Relaxed surfaces of FeNi (Pmma)

Miller indices refer to the conventional cell with roughly a = 4.1 Å, b = 2.5 Å, c = 4.3 Å. A slab's termination, or an adsorbate's site, needn't be the most stable one. Unless it was free, the lattice is the bulk crystal's, which may come from another functional.

A (001) slab (6 Fe and 6 Ni atoms, net moment 22 μB), relaxed in r2SCAN:
12
Lattice="2.4972 0 0 0 4.1623 0 0 0 25.5097" pbc="T T F"
Fe 0 1.041 7.167
Ni 1.249 3.122 7.634
Ni 1.249 1.041 9.228
Fe 0 3.122 9.752
Fe 0 1.041 11.417
Ni 1.249 3.122 11.968
Ni 1.249 1.041 13.541
Fe 0 3.122 14.093
Fe 0 1.041 15.757
Ni 1.249 3.122 16.281
Ni 1.249 1.041 17.876
Fe 0 3.122 18.342

A (100) slab (6 Fe and 6 Ni atoms, net moment 22.1 μB), relaxed in r2SCAN:
12
Lattice="2.4972 0 0 0 4.3333 0 0 0 24.5458" pbc="T T F"
Ni 1.249 0.877 7.145
Fe 0 3.064 7.062
Ni 1.249 3.55 9.124
Fe 0 1.359 9.171
Ni 1.249 0.774 11.237
Fe 0 2.977 11.229
Fe 0 1.356 13.317
Ni 1.249 3.559 13.309
Ni 1.249 0.783 15.422
Fe 0 2.974 15.375
Ni 1.249 3.456 17.401
Fe 0 1.269 17.484

A (011) slab (10 Fe and 10 Ni atoms, net moment 36.7 μB), relaxed in r2SCAN:
20
Lattice="4.1623 0 0 0 5.0013 0 0 0 23.6084" pbc="T T F"
Fe 1.041 2.444 7.213
Ni 1.041 4.935 7.199
Ni 3.122 1.367 7.837
Fe 3.122 3.937 7.861
Fe 1.041 1.168 9.273
Ni 1.041 3.703 9.284
Ni 3.122 0.043 10.027
Fe 3.122 2.565 10.032
Ni 1.041 2.46 11.428
Fe 1.041 4.917 11.435
Fe 3.122 1.345 12.173
Ni 3.122 3.802 12.18
Ni 1.041 1.217 13.582
Fe 1.041 3.697 13.577
Fe 3.122 0.092 14.336
Ni 3.122 2.559 14.324
Fe 1.041 2.325 15.747
Ni 1.041 4.895 15.771
Ni 3.122 1.327 16.41
Fe 3.122 3.818 16.396

A (111) slab (12 Fe and 12 Ni atoms, net moment 45.2 μB), relaxed in r2SCAN:
24
Lattice="4.8539 0 0 1.2847 4.8335 0 0 0 24.008" pbc="T T F"
Fe 0.501 0.277 7.013
Fe 3.728 2.907 7.169
Ni 1.319 2.655 7.266
Ni 2.908 0.568 7.354
Ni 4.662 1.478 8.982
Fe 5.228 3.955 9.028
Ni 2.782 4.338 9.147
Fe 2.236 1.869 9.266
Ni 3.31 0.451 10.914
Fe 3.938 2.904 10.957
Fe 0.887 0.954 11.168
Ni 1.529 3.414 11.153
Fe 2.682 1.982 12.84
Ni 3.325 4.356 12.855
Fe 4.486 0.032 13.051
Ni 5.113 2.485 13.094
Fe 1.333 1.067 14.741
Ni 2.072 3.431 14.861
Ni 3.761 1.458 15.026
Fe 4.48 3.814 14.98
Ni 2.251 0.281 16.742
Ni 0.661 2.368 16.654
Fe 4.695 0.029 16.839
Fe 3.068 2.659 16.995
